Relaxed structures: Au3Ti on amorphous HfO2

The learned potential PET-MAD made the oxide and the electrode by melting and quenching. DFT then relaxed the atoms toward forces of 0.1 eV/Å.

A periodic stack of oxide and electrode (Au53Hf42O84Ti18), relaxed in r2SCAN:
197
Lattice="10.5 0 0 0 10.5 0 0 0 26.7435" pbc="T T T"
O 8.787 2.765 0.148
Hf 3.899 5.522 0.16
Hf 5.41 10.322 0.339
O 1.165 1.88 0.899
O 6.999 8.823 0.93
O 0.196 7.514 1.096
Hf 7.033 6.743 1.16
O 3.459 3.962 1.597
O 0.599 4.347 1.567
O 5.489 5.602 1.621
O 2.889 6.565 1.638
O 1.937 9.744 1.589
O 8.997 0.453 1.671
O 4.581 9.203 1.767
Hf 10.46 9.387 1.994
O 6.165 0.784 2.099
O 8.704 6.201 2.304
Hf 1.949 2.98 2.423
Hf 0.219 6.064 2.479
Hf 3.061 8.41 2.716
Hf 6.95 9.459 2.947
O 8.863 8.649 3.043
Hf 4.262 5.091 3.16
O 6.642 7.45 3.259
Hf 9.164 1.455 3.472
O 2.992 1.554 3.503
O 5.484 3.446 3.54
O 1.066 7.725 3.458
O 0.246 0.104 3.64
Hf 5.005 1.473 3.579
O 0.428 2.708 3.808
O 2.444 4.445 3.922
O 4.207 7.066 3.854
O 8.194 3.111 4.154
O 5.32 10.011 4.224
O 7.984 0.191 4.403
O 9.988 5.573 4.393
Hf 8.499 7.09 4.353
O 2.534 9.523 4.57
Hf 1.583 0.903 4.995
O 7.179 5.705 5.117
Hf 9.851 3.736 5.344
O 4.742 5.003 5.33
Hf 5.581 7.03 5.31
O 5.733 1.724 5.439
Hf 6.525 3.704 5.427
Hf 1.347 8.174 5.542
O 9.799 8.265 5.537
O 7.119 8.475 5.534
O 9.989 1.502 5.623
O 2.397 6.553 5.741
Hf 2.745 4.676 5.97
O 2.478 2.387 6.201
Hf 5.929 10.172 6.157
Hf 9.267 10.162 6.229
O 4.686 8.396 6.527
O 0.95 10.084 6.525
O 8.292 3.697 6.613
O 0.765 4.489 6.575
O 7.576 0.459 7.013
Ti 2.74 2.198 8.076
Au 5.704 3.049 8.3
Au 6.101 5.878 8.313
Ti 4.179 8.119 8.296
Ti 0.601 4.851 8.414
Ti 8.284 3.914 8.457
Au 1.565 7.497 8.467
Ti 1.44 10.233 8.464
Au 4.618 0.315 8.574
Au 3.437 4.923 8.577
Ti 7.472 0.798 8.883
Au 0.015 2.09 8.866
Au 9.04 6.444 8.867
Au 9.444 9.263 8.866
Au 6.709 8.541 9.204
Au 1.788 3.554 10.515
Au 2.941 1.062 10.7
Au 4.834 6.79 10.726
Au 2.638 8.825 10.743
Au 8.509 2.487 10.803
Au 5.766 1.874 10.899
Au 0.259 0.211 10.987
Ti 9.869 4.931 11.112
Au 10.377 7.664 11.14
Ti 5.264 9.619 11.238
Au 7.568 6.68 11.302
Au 7.921 10.145 11.311
Au 2.245 6.06 11.49
Au 4.514 4.233 11.801
Au 7.926 4.309 12.831
Au 10.147 2.289 13.136
Ti 7.441 1.609 13.232
Au 2.462 2.735 13.175
Au 4.057 7.999 13.194
Au 2.151 10.384 13.231
Au 4.867 0.86 13.277
Ti 1.369 7.747 13.439
Au 9.822 9.626 13.363
Au 0.598 5.005 13.505
Ti 5.888 5.997 13.503
Ti 9.045 6.944 13.47
Au 6.762 8.824 13.553
Au 3.778 4.684 14.709
Au 6.409 3.635 15.021
Ti 1.222 1.506 15.343
Ti 4.079 9.673 15.295
Ti 9.201 3.922 15.371
Au 9.113 1.182 15.459
Au 3.8 1.961 15.616
Au 7.572 6.319 15.585
Au 6.398 0.855 15.738
Au 0.17 6.776 15.704
Au 8.739 8.952 15.722
Au 1.438 9.305 15.714
Au 4.671 7.023 15.822
Au 1.379 4.195 16.117
Au 6.211 9.026 17.162
Au 7.433 2.809 17.668
Au 4.738 3.882 17.729
Ti 4.625 0.703 17.841
Au 10.155 2.482 17.824
Au 9.598 5.151 17.885
Au 2.968 6.065 17.945
Au 3.318 8.905 17.898
Ti 8.349 0.174 17.961
Au 2.402 2.233 18.056
Au 6.83 5.529 18.179
Au 8.514 7.753 18.187
Au 0.541 10.385 18.151
Au 0.764 7.646 18.353
Ti 5.16 7.335 19.073
O 5.242 1.01 19.663
O 8.271 10.466 19.899
Hf 4.268 2.748 20.193
O 6.056 8.548 20.337
O 0.18 4.872 20.406
Hf 1.198 3.2 20.601
O 2.971 4.254 20.673
O 4.857 6.479 20.716
Hf 10.131 10.249 20.855
Hf 6.46 10.431 20.853
O 7.459 5.915 21.032
O 10.424 1.716 21.168
O 2.916 1.746 21.263
O 1.566 9.753 21.402
O 5.423 3.762 21.534
Hf 9.339 5.706 21.533
O 9.899 8.158 21.621
Hf 6.445 7.322 21.963
O 7.214 1.374 22.097
Hf 4.01 5.287 22.086
O 8.855 3.784 22.205
Hf 1.375 7.927 22.345
O 5.012 0.127 22.398
Hf 3.054 0.191 22.538
O 2.275 6.14 22.531
O 7.184 9.24 22.611
O 1.104 3.327 22.731
Hf 6.98 3.264 22.672
O 9.682 0.074 22.853
O 3.138 8.695 23.103
Hf 9.948 2.164 23.243
O 10.425 6.018 23.242
O 5.052 6.747 23.315
O 8.041 6.893 23.3
O 3.523 4.119 23.698
Hf 9.044 8.702 23.661
Hf 6.598 0.397 23.985
O 0.617 8.53 24.037
O 5.616 2.279 24.134
Hf 1.5 4.851 24.065
O 2.678 1.011 24.33
O 8.116 2.037 24.329
O 7.194 4.495 24.253
O 10.006 3.857 24.604
Hf 8.876 5.708 24.82
Hf 4.108 7.946 24.797
O 8.152 9.953 24.964
Hf 3.828 2.638 25.07
O 5.298 9.627 25.097
O 0.138 1.481 25.31
O 2.675 6.423 25.332
O 9.278 7.589 25.426
O 2.149 3.653 25.743
Hf 7.013 3.321 25.872
O 0.328 5.611 25.875
Hf 0.82 7.644 25.946
O 2.551 8.941 25.86
O 6.77 1.163 26.241
O 5.056 3.837 26.221
Hf 8.938 0.736 26.326
O 5.154 6.966 26.257
Hf 1.86 0.309 26.352
Hf 0.208 3.424 26.502
O 7.754 5.318 26.544
O 0.002 9.781 26.631
O 3.808 1.075 26.676

A periodic stack of oxide and electrode (Au53Hf42O84Ti18), relaxed in r2SCAN:
197
Lattice="10.5 0 0 0 10.5 0 0 0 26.6649" pbc="T T T"
Hf 7.359 0.274 0.231
O 4.399 1.016 0.22
O 6.639 8.901 0.227
O 9.313 7.979 0.576
O 6.783 2.182 0.689
O 0.827 5.654 0.77
Hf 2.423 7.151 0.944
O 3.661 8.908 1.186
O 4.298 3.231 1.486
O 9.588 3.178 1.549
O 8.721 0.789 1.59
Hf 0.193 1.42 1.788
O 4.164 6.451 1.754
Hf 5.455 8.285 1.805
O 2.355 0.628 1.941
O 6.863 6.754 1.904
O 5.978 10.404 2.056
Hf 4.364 1.333 2.296
O 1.369 8.169 2.368
Hf 7.756 2.641 2.533
Hf 0.119 4.659 2.537
Hf 9.79 8.129 2.527
O 6.449 4.221 2.596
O 9.298 6.219 2.705
Hf 4.306 4.733 2.829
O 1.096 2.829 3.06
O 2.195 5.308 3.122
O 8.168 8.937 3.116
O 0.112 10.43 3.219
Hf 2.024 9.715 3.57
O 5.952 1.724 3.701
O 8.741 4.05 3.727
Hf 7.365 5.68 3.659
O 5.703 8.584 3.862
Hf 7.027 10.318 3.902
O 3.837 0.138 4.008
O 3.751 2.958 4.002
O 8.425 1.355 4.072
O 5.316 5.823 4.261
O 0.166 7.881 4.534
O 2.968 8.141 4.648
O 0.364 4.938 4.753
Hf 1.852 3.396 4.886
Hf 1.766 6.499 4.898
Hf 9.964 0.688 5.226
O 8.543 6.311 5.404
O 1.28 10.292 5.429
Hf 4.563 1.569 5.474
O 10.408 2.618 5.496
O 6.979 4.382 5.507
Hf 4.638 8.835 5.518
O 3.052 5.049 5.633
O 8.638 9.622 5.71
Hf 9.002 4.214 5.813
O 6.162 10.49 5.788
O 2.566 1.94 6.051
Hf 5.16 5.096 6.202
Hf 9.592 7.758 6.229
O 3.816 10.358 6.585
O 0.865 6.687 6.694
O 5.022 7.259 6.651
O 4.862 3.104 6.765
Ti 2.101 0.357 7.145
Ti 7.651 0.019 7.266
Au 9.961 1.372 8.034
Au 7.469 2.547 8.253
Au 10.385 9.274 8.442
Au 9.773 4.072 8.454
Ti 1.187 6.174 8.542
Au 6.579 5.233 8.614
Ti 5.118 7.581 8.604
Ti 4.756 2.954 8.714
Au 1.97 3.344 8.761
Au 8.957 6.609 8.791
Au 2.458 8.567 8.798
Au 3.752 5.404 8.922
Au 7.456 8.773 9.091
Au 5.823 0.516 9.257
Au 3.015 0.772 9.545
Au 0.546 1.969 10.674
Au 4.328 9.007 10.75
Au 6.431 3.708 10.896
Au 0.418 4.949 10.927
Ti 2.721 6.768 10.937
Au 6.361 6.824 10.948
Au 0.053 7.762 10.911
Au 9.155 10.288 10.913
Au 3.445 2.674 11.44
Ti 6.828 9.21 11.871
Au 7.089 1.313 11.957
Au 2.05 8.629 12.699
Au 4.487 0.259 12.84
Au 8.924 4.365 12.885
Au 3.435 5.077 12.857
Au 8.295 7.267 13.046
Au 1.717 0.776 13.144
Au 9.653 1.703 13.067
Ti 1.304 3.502 13.073
Ti 4.499 7.532 13.053
Ti 5.32 2.854 13.248
Au 6.21 5.348 13.199
Ti 0.453 6.361 13.218
Ti 9.991 9.498 13.322
Au 6.013 9.144 14.618
Au 8.09 0.76 15.101
Ti 3.084 9.765 15.074
Ti 9.639 3.167 15.325
Au 7.042 3.746 15.284
Au 5.107 1.25 15.391
Au 4.179 4.017 15.384
Au 1.407 4.999 15.36
Au 9.177 5.857 15.397
Au 0.932 7.984 15.359
Au 2.039 2.19 15.531
Ti 6.442 6.642 15.534
Au 3.626 6.936 15.469
Au 8.654 8.589 15.528
Ti 0.291 0.196 15.654
Au 4.57 9.067 17.221
Au 6.977 1.849 17.377
Ti 7.074 9.664 17.566
Au 1.897 9.455 17.716
Au 9.873 1.906 17.782
Au 7.96 7.078 17.842
Au 3.587 1.079 17.89
Au 10.082 4.618 17.873
Au 2.495 5.541 17.977
Au 5.239 6.474 17.984
Au 4.637 3.625 18.091
Au 0.299 7.218 18.105
Au 9.7 9.731 18.066
Ti 1.853 3.007 18.218
Au 7.301 4.443 18.151
O 6.707 9.854 19.454
Hf 7.057 1.328 20.001
O 1.716 2.646 20.021
O 8.743 2.284 20.424
O 4.816 7.537 20.523
O 5.311 2.023 20.609
Hf 3.199 1.149 20.723
Hf 8.193 4.581 20.719
O 5.161 4.814 20.962
O 2.22 5.684 21.047
O 1.323 0.337 21.147
Hf 5.748 9.109 21.119
Hf 0.108 2.189 21.234
O 10.142 4.383 21.169
O 7.65 6.344 21.241
O 4.144 10.096 21.418
Hf 3.975 6.208 21.682
O 7.021 0.352 21.817
O 9.917 7.526 21.788
Hf 0.623 5.925 22.14
Hf 5.281 3.324 22.198
O 7.338 3.604 22.248
Hf 0.325 9.357 22.266
O 3.437 2.32 22.366
O 1.827 7.95 22.484
O 9.786 0.755 22.581
O 6.461 8.5 22.947
O 0.827 2.6 23.026
Hf 8.152 7.127 22.999
O 3.996 4.656 23.207
O 9.007 9.103 23.401
Hf 7.983 0.442 23.538
O 9.226 5.376 23.546
O 4.199 7.248 23.624
O 1.479 5.104 23.777
O 6.567 5.778 23.849
Hf 2.505 3.285 23.961
O 0.895 9.811 24.188
O 5.869 2.909 24.269
O 8.664 2.284 24.367
Hf 7.674 4.12 24.352
Hf 2.36 8.019 24.419
O 0.343 7.17 24.635
Hf 0.163 1.495 24.702
Hf 5.657 8.72 24.82
O 6.474 0.106 24.933
O 2.388 1.455 24.942
Hf 4.667 5.603 24.933
O 3.769 9.413 25.04
O 8.009 7.698 25.075
O 8.989 0.093 25.539
O 0.634 3.324 25.463
Hf 0.186 5.245 25.47
Hf 9.881 8.733 25.46
O 3.617 3.938 25.61
O 2.894 6.519 25.734
O 8.734 5.083 26.031
O 6.22 4.668 26.146
O 5.496 7.099 26.052
Hf 5.17 2.836 26.233
Hf 2.643 0.04 26.431
O 1.526 8.687 26.36
Hf 7.425 6.537 26.627
O 0.67 0.786 26.655

A periodic stack of oxide and electrode (Au53Hf42O84Ti18), relaxed in r2SCAN:
197
Lattice="10.5 0 0 0 10.5 0 0 0 26.9098" pbc="T T T"
Hf 3.19 10.12 0.018
O 1.365 0.551 0.231
O 6.224 0.701 0.421
Hf 1.192 4.583 0.354
O 10.37 6.429 0.647
Hf 6.708 9.27 0.676
O 7.639 5.363 1.284
O 2.253 6.143 1.265
Hf 10.29 1.197 1.438
O 8.152 2.267 1.37
O 3.112 8.618 1.398
O 10.298 3.68 1.493
O 4.872 6.226 1.452
O 5.069 2.661 1.608
O 2.809 3.754 1.613
Hf 1.058 7.853 1.635
O 7.977 7.868 1.555
O 10.412 9.56 1.7
O 3.654 0.498 1.795
O 5.557 8.656 2.31
Hf 6.491 1.447 2.448
O 7.509 10.219 2.447
Hf 8.533 4.022 2.494
Hf 6.496 6.838 2.635
O 1.273 1.745 2.693
Hf 3.43 5.528 2.917
Hf 3.325 2.143 3.018
O 10.342 7.447 3.213
Hf 3.854 9.401 3.236
Hf 9.085 9.161 3.284
O 9.602 0.764 3.378
O 2.43 7.856 3.455
O 4.329 3.889 3.698
O 5.07 0.906 3.846
O 7.405 2.744 3.824
O 7.165 5.285 3.769
O 1.811 5.423 4.122
O 4.865 6.46 4.13
O 2.628 0.195 4.212
O 9.488 4.545 4.198
O 7.842 7.746 4.246
Hf 0.778 0.888 4.531
O 0.112 9.425 4.893
O 2.244 2.688 4.964
Hf 1.073 7.58 4.954
Hf 5.74 4.476 5.076
O 4.785 9.053 5.185
Hf 0.712 4.277 5.278
Hf 8.383 6.138 5.341
O 10.195 2.348 5.54
O 7.348 0.613 5.676
Hf 8.208 2.35 5.75
Hf 5.38 0.41 5.888
O 5.38 2.633 5.909
O 10.376 6.186 5.852
O 7.626 4.256 6.217
O 4.143 4.978 6.204
Hf 4.489 7.233 6.189
O 2.571 7.455 6.21
O 6.414 6.228 6.301
Hf 3.446 3.119 6.645
O 3.78 1.06 7.057
O 1.651 4.153 7.083
Ti 7.036 5.33 8.044
Au 8.198 7.872 8.135
Au 6.537 10.303 8.485
Au 9.316 10.443 8.538
Au 9.332 2.86 8.606
Au 6.615 2.646 8.739
Au 9.72 5.701 8.747
Au 4.425 8.671 8.719
Au 1.201 1.383 8.791
Ti 3.917 0.806 8.916
Ti 1.385 4.071 8.947
Au 4.562 6.039 8.975
Au 1.754 6.742 9.22
Au 3.991 3.443 9.316
Au 1.966 9.474 9.683
Au 7.739 5.813 10.762
Au 8.94 8.479 10.875
Au 7.636 0.442 11.043
Ti 10.339 0.412 11.02
Ti 7.928 3.184 11.021
Au 6.117 8.082 11.045
Au 0.145 3.252 11.22
Ti 0.015 6.159 11.331
Ti 3.426 7.56 11.28
Au 2.566 1.858 11.411
Au 5.369 2.122 11.403
Au 2.475 4.944 11.525
Au 5.217 5.134 11.615
Au 4.144 10.06 11.7
Au 0.903 8.574 12.075
Au 9.192 1.998 13.304
Au 9.252 4.808 13.26
Au 7.911 7.242 13.304
Ti 9.04 9.789 13.395
Au 1.152 0.475 13.532
Ti 3.924 3.461 13.454
Au 6.66 3.677 13.511
Ti 5.691 8.734 13.569
Au 6.707 0.718 13.704
Au 3.981 6.603 13.721
Au 1.307 3.454 13.971
Au 0.881 6.52 13.967
Ti 2.587 8.784 14.126
Au 4.043 0.716 14.371
Au 6.418 5.819 15.438
Au 10.407 8.867 15.618
Ti 9.102 6.41 15.692
Au 7.568 8.803 15.658
Ti 5.641 2.666 15.795
Au 8.567 3.593 15.78
Au 3.685 4.831 15.839
Au 10.494 1.408 15.926
Ti 2.655 2.341 15.962
Au 4.715 8.663 16.019
Au 7.562 0.956 16.405
Au 0.676 4.902 16.462
Au 2.364 7.243 16.472
Au 2.333 10.24 16.514
Au 4.399 1.156 17.987
Au 6.79 4.31 17.959
Au 4.782 6.595 18
Au 7.726 6.904 17.965
Au 0.012 7.211 18.026
Ti 4.133 3.75 18.197
Au 1.484 2.775 18.286
Ti 9.46 4.165 18.406
Ti 0.471 9.903 18.39
Au 9.464 1.564 18.573
Au 8.305 9.546 18.582
Au 5.523 9.251 18.739
Ti 6.892 1.893 18.891
O 4.146 4.199 19.989
O 1.15 9.945 20.102
O 9.555 4.398 20.291
O 1.243 6.307 20.286
O 6.816 6.329 20.52
O 7.1 2.451 20.672
Hf 4.627 6.253 20.823
Hf 1.037 4.514 21.001
O 3.413 8.015 20.96
O 2.011 2.713 21.137
Hf 7.642 4.569 21.182
Hf 1.19 8.077 21.18
O 9.678 8.273 21.421
Hf 4.752 9.545 21.452
Hf 7.768 7.923 21.55
O 6.808 10.079 21.591
O 3.686 0.815 21.743
Hf 1.124 0.87 21.742
Hf 4.012 3.142 21.724
O 5.63 4.577 21.958
O 3.061 5.17 21.978
O 9.688 1.156 22.09
O 5.525 7.633 22.196
Hf 7.666 1.335 22.344
O 8.503 6.028 22.419
O 1.576 9.551 22.613
O 0.574 4.496 22.906
O 5.539 2.033 23.033
O 7.784 3.43 23
O 1.188 7.007 23.132
O 1.884 1.632 23.539
O 7.527 8.444 23.51
O 4.787 9.684 23.557
O 3.876 3.631 23.837
Hf 3.875 0.932 23.887
Hf 9.91 5.837 23.904
Hf 6.075 3.987 23.978
Hf 2.642 5.352 24.062
Hf 5.66 7.855 24.302
O 7.757 0.761 24.377
O 5.858 5.908 24.477
Hf 1.334 8.565 24.473
O 3.452 7.186 24.598
O 10.488 10.152 24.673
Hf 8.659 9.393 24.895
O 9.871 7.673 24.975
O 2.554 10.188 24.974
O 1.053 5.37 25.315
Hf 0.968 1.388 25.351
O 8.715 5.185 25.359
O 6.173 3.12 25.832
O 4.052 1.365 25.914
O 7.279 8.003 25.948
O 3.603 5.059 26.102
O 9.752 1.954 26.243
O 1.959 2.997 26.21
Hf 7.671 1.685 26.256
O 4.865 8.685 26.348
O 1.856 8.191 26.438
O 8.418 10.218 26.712
Hf 4.12 3.172 26.805
Hf 8.562 6.516 26.798
Hf 3.639 7.011 26.807

A periodic stack of oxide and electrode (Au53Hf42O84Ti18), relaxed in r2SCAN:
197
Lattice="10.5 0 0 0 10.5 0 0 0 26.7069" pbc="T T T"
O 9.328 0.397 0.049
O 8.835 8.283 0.143
Hf 5.339 4.513 0.273
O 4.56 0.62 0.386
Hf 2.939 7.272 0.388
Hf 2.96 2.124 0.611
Hf 7.135 7.163 0.73
O 1.071 1.337 0.945
O 7.011 10.246 1.068
O 8.872 5.957 1.228
O 8.838 2.951 1.278
O 1.152 6.681 1.442
O 2.883 9.107 1.515
Hf 6.922 1.866 1.64
O 5.316 7.836 1.575
O 4.979 2.978 1.711
O 3.647 5.837 1.709
O 0.353 9.48 1.66
O 6.452 5.444 1.836
Hf 4.842 9.825 1.925
Hf 8.898 9.57 2.018
O 2.459 3.58 2.058
Hf 8.641 4.532 2.61
O 7.745 7.966 2.626
O 3.158 1.089 2.671
O 8.484 0.803 2.899
Hf 1.803 5.51 2.915
O 5.781 0.841 3.01
Hf 1.634 10.322 2.979
O 7.228 3.144 3.169
O 0.072 4.323 3.201
Hf 5.089 6.286 3.173
Hf 3.893 2.937 3.443
O 4.481 9.384 3.864
O 9.619 9.136 4.003
O 0.501 1.18 4.14
O 5.116 4.487 4.071
O 3.296 6.531 4.169
O 7.927 5.417 4.41
O 0.918 6.592 4.526
O 2.428 4.057 4.564
Hf 7.732 7.782 4.602
O 1.979 9.212 4.588
O 5.787 7.352 4.735
Hf 8.902 0.656 4.873
Hf 0.561 3.066 4.87
Hf 5.603 0.286 5.036
O 4.821 2.194 5.121
O 9.105 3.051 5.117
Hf 6.605 3.383 5.068
O 7.341 9.662 5.072
Hf 3.801 8.262 5.437
Hf 0.34 8.315 5.548
O 7.193 1.515 5.579
O 9.128 7.152 5.91
Hf 2.284 5.611 6.019
O 0.41 4.732 6.109
Hf 8.999 5.131 6.264
O 4.645 9.719 6.4
O 9.955 10.17 6.354
O 2.019 7.674 6.626
O 4.147 6.387 6.661
O 7.215 4.187 6.803
Au 2.061 2.727 7.545
Ti 10.061 10.491 8.188
Au 2.194 0.106 8.347
Au 9.891 2.607 8.292
Ti 4.555 6.119 8.436
Ti 1.912 7.931 8.598
Au 4.499 3.559 8.713
Ti 7.119 4.042 8.709
Au 9.796 7.972 8.671
Au 7.101 6.758 8.769
Au 7.453 9.667 8.844
Au 1.997 5.212 8.947
Au 9.591 5.262 8.942
Au 4.816 8.704 9.015
Au 5.051 0.88 9.122
Au 7.841 1.67 9.98
Au 2.767 2.25 10.539
Au 0.258 0.749 10.765
Au 3.391 7.097 10.761
Ti 3.14 10.026 10.793
Au 0.326 3.645 10.99
Au 5.475 5.166 11.011
Au 0.884 8.445 11.026
Ti 8.832 9.362 11.1
Ti 5.419 2.404 11.315
Au 8.006 4.117 11.317
Au 9.368 6.571 11.376
Au 6.37 8.082 11.37
Ti 1.503 5.765 12.095
Au 6.857 0.298 12.292
Ti 9.022 1.949 12.589
Au 4.191 0.438 12.944
Ti 1.795 1.825 12.97
Au 3.557 3.834 13.003
Ti 7.242 6.218 13.059
Au 4.61 6.57 13.303
Au 2.49 8.384 13.25
Au 0.036 10.011 13.288
Au 6.54 3.575 13.608
Au 8.041 8.703 13.687
Au 0.19 4.005 13.765
Au 10.163 6.825 14.009
Au 2.208 5.769 14.847
Au 7.461 1.29 14.934
Au 10.264 1.556 15.06
Au 2.5 0.34 15.203
Au 8.309 5.255 15.282
Au 4.662 2.274 15.407
Au 6.282 7.291 15.44
Au 5.379 9.991 15.371
Ti 2.082 3.077 15.541
Ti 4.819 4.911 15.512
Ti 3.668 7.971 15.64
Au 1.029 8.521 15.686
Au 8.865 9.638 16.138
Au 9.965 3.62 16.796
Au 6.944 3.438 16.873
Au 0.699 0.349 17.501
Ti 8.6 1.405 17.493
Au 2.885 4.692 17.518
Au 7.706 7.761 17.824
Au 5.899 0.729 17.945
Au 3.056 1.788 17.882
Au 4.997 8.617 17.871
Au 2.468 7.465 17.992
Ti 10.303 8.301 18.023
Au 5.372 5.831 18.053
Ti 8.158 5.26 18.359
Au 0.243 5.738 18.381
Ti 5.146 3.165 18.692
Au 0.824 2.856 19.221
O 8.668 1.347 19.392
O 10.381 8.873 19.834
O 7.838 4.785 20.002
Hf 10.307 0.355 20.177
O 5.559 2.599 20.533
Hf 7.024 1.14 20.578
O 3.677 8.129 20.874
O 1.568 5.996 21.04
Hf 10.316 7.093 20.969
O 3.191 4.113 21.221
O 5.535 5.702 21.239
O 6.06 9.999 21.234
Hf 3.653 6.216 21.318
O 8.246 7.541 21.271
O 8.638 10.475 21.438
O 3.167 0.865 21.457
Hf 1.151 4.068 21.665
Hf 7.418 5.678 21.808
O 9.641 5.412 21.94
O 0.523 0.648 22.047
Hf 4.095 9.659 21.958
Hf 4.171 2.607 22.098
O 0.453 8.064 22.501
Hf 7.344 8.905 22.452
O 7.363 1.833 22.594
O 10.2 3.035 22.78
Hf 9.341 1.177 23.148
O 2.364 2.858 23.24
O 3.51 6.559 23.337
O 6.827 7.072 23.278
O 2.601 9.334 23.393
Hf 2.022 0.805 23.482
O 7.662 4.489 23.508
O 1.241 5.138 23.529
O 5.372 9.045 23.518
O 4.218 0.97 23.6
O 5.088 3.573 23.589
O 8.443 9.795 23.901
Hf 9.627 4.683 23.958
Hf 1.518 7.377 23.964
Hf 6.744 2.763 24.379
O 0.278 0.702 24.648
O 9.963 6.678 24.556
Hf 5.31 7.113 24.646
O 8.819 2.418 24.845
Hf 2.694 4.381 24.873
O 6.422 0.768 25.118
Hf 4.55 10.28 25.176
O 2.584 0.494 25.595
O 3.864 8.335 25.617
O 4.147 5.747 25.779
O 1.777 6.024 25.788
O 1.118 8.311 25.849
Hf 7.773 9.936 25.792
O 6.554 5.938 25.948
O 6.388 8.492 25.852
O 1.528 3.154 25.973
O 3.991 3.261 26.025
O 9.9 4.557 25.992
O 6.661 3.107 26.449
Hf 0.825 10.209 26.417
Hf 10.077 2.555 26.487
Hf 10.283 6.547 26.541
